Relaxed point defects in Ba2La2O5 (Pnma)

Each is one defect in a periodic cell, named by the atoms that it adds and removes. Nearby atoms may have rearranged, and its site needn't be the most stable one. Unless it was free, the lattice is the bulk crystal's, which may come from another functional.

La in place of one O atom (Ba16La17O39, charge -3), relaxed in r2SCAN:
72
Lattice="-6.5805 0 6.5788 6.5805 0 6.5788 0 17.2249 0" pbc="T T T"
O 0.336 2.202 0.592
O 0.338 6.411 0.592
O 1.573 9.215 1.737
O 1.572 16.623 1.738
O 0.581 12.917 2.468
La 2.905 12.92 2.945
Ba 0.306 2.098 3.31
Ba 0.307 6.513 3.311
Ba -0.129 10.439 3.463
Ba -0.129 15.397 3.462
La -2.97 4.306 3.817
O -2.857 11.018 3.837
O -2.856 14.818 3.838
O 3.666 11.088 3.961
O 3.666 14.75 3.962
O -1.346 0.396 4.6
O -0.845 4.306 4.552
O -1.348 8.213 4.6
O 1.809 0.072 5.018
O -4.693 0.225 5.032
O -4.694 8.388 5.03
O 1.808 8.541 5.018
O -4.125 4.307 5.817
O 0.259 11.071 5.952
O 0.258 14.766 5.953
Ba 3.572 1.58 6.44
Ba 3.57 7.036 6.44
Ba -3.489 10.555 6.367
Ba -3.489 15.28 6.368
Ba 2.886 10.613 6.452
Ba 2.885 15.222 6.454
La -0.101 0.13 6.61
La -0.101 8.483 6.609
La -6.535 8.711 6.563
La -6.535 17.127 6.563
La -0.164 4.307 6.699
Ba -3.48 1.936 6.813
Ba -3.479 6.678 6.813
La -0.449 12.918 6.929
La 6.214 12.921 6.919
O -2.772 12.917 7.402
O 3.898 12.918 7.409
O -0.902 2.249 7.465
O -0.901 6.365 7.465
La 2.909 4.306 7.574
O 4.698 9.16 7.859
O 4.697 16.678 7.859
O -1.786 9.4 7.993
O -1.786 16.438 7.992
O 1.456 9.031 8.35
O 1.456 16.808 8.352
O 0.69 12.917 8.965
O 3.008 2.371 9.211
O 3.007 6.24 9.209
O -3.66 2.315 9.443
O -3.658 6.298 9.445
La 3.002 12.919 9.514
La 3.362 0.013 9.785
Ba 0.342 1.954 9.798
Ba 0.342 6.659 9.799
La 3.361 8.599 9.784
La -3.233 8.713 9.781
La -3.233 17.125 9.781
Ba -0.151 10.508 9.934
Ba -0.151 15.328 9.932
La -2.838 4.306 10.119
O -0.578 4.307 10.621
O -1.355 0.374 11.213
O -1.357 8.238 11.215
O 0.41 11.106 12.472
O 0.409 14.734 12.47
La 0.004 4.307 12.941

La in place of one O atom (Ba16La17O39, charge +2, atomic moments summing to 0.3 μB), loosely relaxed in r2SCAN:
72
Lattice="-6.5805 0 6.5788 6.5805 0 6.5788 0 17.2249 0" pbc="T T T"
La 0.009 8.72 0.04
La 0.014 17.117 0.039
O 0.375 2.263 0.671
O 0.373 6.35 0.667
O 1.578 9.173 1.761
O 1.577 16.66 1.763
O 0.609 12.919 2.49
La 2.968 12.914 2.976
La -3.249 0.056 3.264
Ba 0.426 6.533 3.346
La -3.251 8.554 3.263
Ba 0.428 2.083 3.351
Ba -0.154 10.51 3.401
Ba -0.158 15.329 3.408
La -3.047 4.307 3.633
O -2.875 10.91 3.881
O -2.878 14.92 3.876
O 3.716 11.073 3.978
O 3.714 14.759 3.974
O -0.829 4.308 4.162
O -1.593 0.87 4.801
O -1.599 7.736 4.806
O -4.869 0.292 4.936
O -4.874 8.323 4.934
O 1.746 0.264 5.007
O 1.742 8.35 5.003
O -3.657 4.308 5.917
O 0.224 10.963 5.965
O 0.22 14.871 5.972
La -6.255 4.305 6.324
La -1.204 4.313 6.38
Ba -3.485 10.596 6.449
Ba -3.482 15.247 6.443
La -0.064 0.085 6.534
Ba 3.487 1.564 6.523
Ba 3.48 7.05 6.527
La -0.066 8.528 6.536
Ba 2.947 10.608 6.518
Ba 2.947 15.233 6.513
Ba -3.525 1.676 6.803
Ba -3.528 6.939 6.805
La -0.347 12.914 6.926
La 6.232 12.916 6.918
O 0.145 2.703 7.154
O 0.152 5.916 7.154
La 1.859 4.306 7.433
O -2.639 12.921 7.435
O 3.905 12.92 7.49
O 4.683 9.038 7.95
O 4.684 16.798 7.948
O -1.827 8.979 7.98
O -1.827 16.861 7.979
O 1.482 8.929 8.318
O 1.482 16.907 8.319
O 2.681 2.638 8.97
O 2.681 5.976 8.972
O 0.764 12.92 8.978
O -3.368 2.348 9.383
O -3.369 6.263 9.382
La 3.04 12.913 9.605
Ba 0.127 1.785 9.781
Ba 0.127 6.829 9.778
La -3.238 8.746 9.86
La -3.238 17.089 9.861
Ba -0.091 10.527 9.992
Ba -0.092 15.313 9.997
La -2.695 4.306 10.181
O -0.369 4.308 10.686
O -1.482 0.372 11.401
O -1.484 8.24 11.402
O 0.443 11.083 12.514
O 0.444 14.751 12.517

La in place of one O atom (Ba16La17O39, charge +4, atomic moments summing to 0.3 μB), relaxed in r2SCAN:
72
Lattice="-6.5805 0 6.5788 6.5805 0 6.5788 0 17.2249 0" pbc="T T T"
O -0.288 2.364 0.412
O -0.289 6.251 0.413
O 1.476 9.149 1.82
O 1.474 16.686 1.821
O 0.57 12.921 2.432
Ba 0.221 1.775 2.953
Ba 0.221 6.837 2.954
La 2.898 12.914 2.962
La 3.236 8.678 3.328
La 3.236 17.158 3.329
La -3.287 8.648 3.352
Ba -0.232 10.579 3.392
Ba -0.231 15.26 3.4
La -3.285 17.185 3.354
O -0.388 4.306 3.669
La -2.701 4.308 3.832
O 3.611 11.046 3.936
O 3.607 14.787 3.931
O -2.887 10.964 3.965
O -2.888 14.868 3.962
O -1.523 0.791 4.781
O -1.525 7.822 4.783
O -4.805 0.458 5.086
O 1.836 0.533 5.13
O 1.835 8.08 5.129
O -4.808 8.156 5.086
La 0.581 4.306 5.612
O -3.8 4.308 5.848
O 0.315 10.912 5.949
O 0.314 14.92 5.954
La -6.161 4.308 6.184
La 0.024 0.1 6.522
La 0.024 8.51 6.523
Ba 3.031 10.54 6.507
Ba -3.469 10.57 6.533
Ba -3.469 15.271 6.528
Ba 3.029 15.302 6.5
La -6.562 8.779 6.566
La -6.561 17.06 6.563
Ba -3.197 1.825 6.699
Ba 3.594 1.756 6.734
Ba -3.199 6.789 6.703
Ba 3.592 6.854 6.735
La -0.287 12.915 6.828
La 6.223 12.917 6.868
O 0.152 2.751 7.146
O 0.152 5.863 7.146
O -2.556 12.92 7.482
O 3.912 12.922 7.496
O -1.759 8.784 8.106
O 4.754 8.908 8.085
O 4.753 16.928 8.084
O -1.763 17.053 8.101
O 1.454 8.941 8.444
O 1.453 16.895 8.446
La 1.095 4.307 8.685
O 0.716 12.921 8.911
O 2.779 2.746 9.193
O 2.778 5.871 9.196
O -3.631 2.431 9.276
O -3.633 6.182 9.277
La 2.979 12.914 9.604
Ba 0.034 1.468 9.886
La -2.78 4.307 9.909
Ba 0.03 7.146 9.884
Ba -0.283 10.66 9.903
Ba -0.285 15.181 9.907
O -0.411 4.309 10.442
O -1.547 0.211 11.425
O -1.549 8.402 11.428
O 0.429 11.082 12.437
O 0.427 14.753 12.44

La in place of one O atom (Ba16La17O39, charge -2, atomic moments summing to 0.5 μB), loosely relaxed in r2SCAN:
72
Lattice="-6.5805 0 6.5788 6.5805 0 6.5788 0 17.2249 0" pbc="T T T"
O 0.331 2.212 0.613
O 0.332 6.4 0.613
O 1.567 9.191 1.736
O 1.566 16.644 1.737
O 0.581 12.92 2.457
La 2.905 12.917 2.939
Ba 0.309 2.084 3.301
Ba 0.309 6.527 3.302
Ba -0.15 10.445 3.437
Ba -0.152 15.394 3.441
O -2.867 11.004 3.821
O -2.868 14.833 3.818
La -2.961 4.306 3.916
O 3.653 11.088 3.977
O 3.651 14.748 3.975
O -0.814 4.306 4.528
O -1.348 0.4 4.586
O -1.347 8.213 4.586
O 1.816 0.107 5.04
O -4.695 0.275 5.027
O -4.696 8.338 5.024
O 1.816 8.507 5.039
O -4.071 4.306 5.897
O 0.243 11.061 5.934
O 0.242 14.777 5.938
Ba -3.51 15.273 6.348
Ba 3.537 1.565 6.383
Ba 3.536 7.049 6.383
Ba -3.511 10.566 6.353
Ba 2.872 10.629 6.477
Ba 2.872 15.208 6.476
La -0.114 0.085 6.597
La -0.113 8.528 6.597
La -6.536 8.7 6.557
La -6.536 17.136 6.556
La -0.215 4.307 6.702
Ba -3.472 1.919 6.869
Ba -3.471 6.693 6.868
La -0.455 12.918 6.915
La 6.222 12.916 6.901
O -0.857 2.244 7.434
O -0.857 6.37 7.434
O -2.775 12.92 7.39
O 3.911 12.919 7.424
La 2.995 4.307 7.676
O 4.678 9.118 7.828
O 4.676 16.719 7.827
O -1.806 9.402 7.989
O -1.806 16.435 7.989
O 1.446 9.012 8.35
O 1.445 16.825 8.351
O 0.68 12.919 8.951
O 3.056 2.412 9.174
O 3.056 6.201 9.175
O -3.64 2.309 9.494
O -3.639 6.303 9.495
La 2.988 12.918 9.519
La 3.361 0.024 9.776
Ba 0.333 1.946 9.793
Ba 0.333 6.666 9.792
La 3.362 8.588 9.774
La -3.239 8.744 9.785
La -3.24 17.093 9.786
Ba -0.15 10.509 9.925
Ba -0.151 15.33 9.929
La -2.818 4.306 10.137
O -0.551 4.307 10.636
O -1.37 0.393 11.22
O -1.37 8.221 11.221
O 0.406 11.087 12.462
O 0.405 14.748 12.467
La 0.068 4.306 12.935

La in place of one Ba atom (Ba15La17O40, charge +1), loosely relaxed in r2SCAN:
72
Lattice="-6.5805 0 6.5788 6.5805 0 6.5788 0 17.2249 0" pbc="T T T"
O -0.273 6.182 0.652
O -0.25 2.353 0.887
O 1.395 8.985 1.922
O 1.225 17.025 2.065
O 0.644 12.897 2.39
La 2.937 12.908 2.979
La 0.391 1.846 3.195
Ba 0.307 6.66 3.205
La -3.256 8.581 3.289
La 3.308 17.201 3.309
Ba -0.241 10.484 3.403
Ba -0.308 15.254 3.356
La -2.82 4.251 3.601
O -2.94 11.012 3.931
O 3.639 11.019 3.938
O -2.971 14.86 3.942
O 3.613 14.862 3.937
O -0.451 4.08 4.081
O -1.23 0.585 4.448
O -1.35 8.141 4.664
O 1.757 0.717 5.058
O -4.665 0.391 5.195
O -4.643 8.175 5.197
O 1.937 8.181 5.204
O -3.906 4.287 5.666
O 2.697 4.308 5.72
O 0.275 14.881 5.915
O 0.331 11.02 5.962
La 0.388 4.243 6.263
La -6.19 4.265 6.341
Ba -3.541 10.501 6.481
Ba 3.017 10.499 6.487
Ba 2.975 15.242 6.515
Ba -3.584 15.264 6.456
La -0.04 0.051 6.553
La -6.557 8.601 6.577
La 0.014 8.574 6.583
La 6.553 17.216 6.593
Ba -3.091 1.932 6.728
Ba 3.562 1.93 6.669
Ba -3.01 6.68 6.682
Ba 3.591 6.686 6.69
La -0.373 12.925 6.891
La 6.199 12.897 6.891
O -0.305 6.152 7.195
O -0.411 2.4 7.282
O -2.663 12.914 7.461
O 3.889 12.921 7.473
O 4.611 16.746 7.894
O -2.003 16.867 7.895
O -1.896 9.021 7.954
O 4.695 9.045 7.952
O 1.385 16.826 8.413
O 1.398 8.978 8.495
O 0.625 12.96 8.991
O -3.82 2.426 9.245
O 2.917 2.415 9.202
O -3.594 6.181 9.248
O 3.043 6.153 9.254
La 2.923 12.904 9.576
La 3.303 0.041 9.826
Ba 0.291 1.949 9.79
Ba 0.312 6.643 9.787
La -3.256 8.596 9.875
Ba -0.241 10.494 9.955
Ba -0.225 15.327 9.969
La -2.912 4.293 10.206
O -0.629 4.26 10.85
O -1.335 8.154 11.233
O -1.447 0.55 11.299
O 0.347 11.018 12.512
O 0.343 14.832 12.538
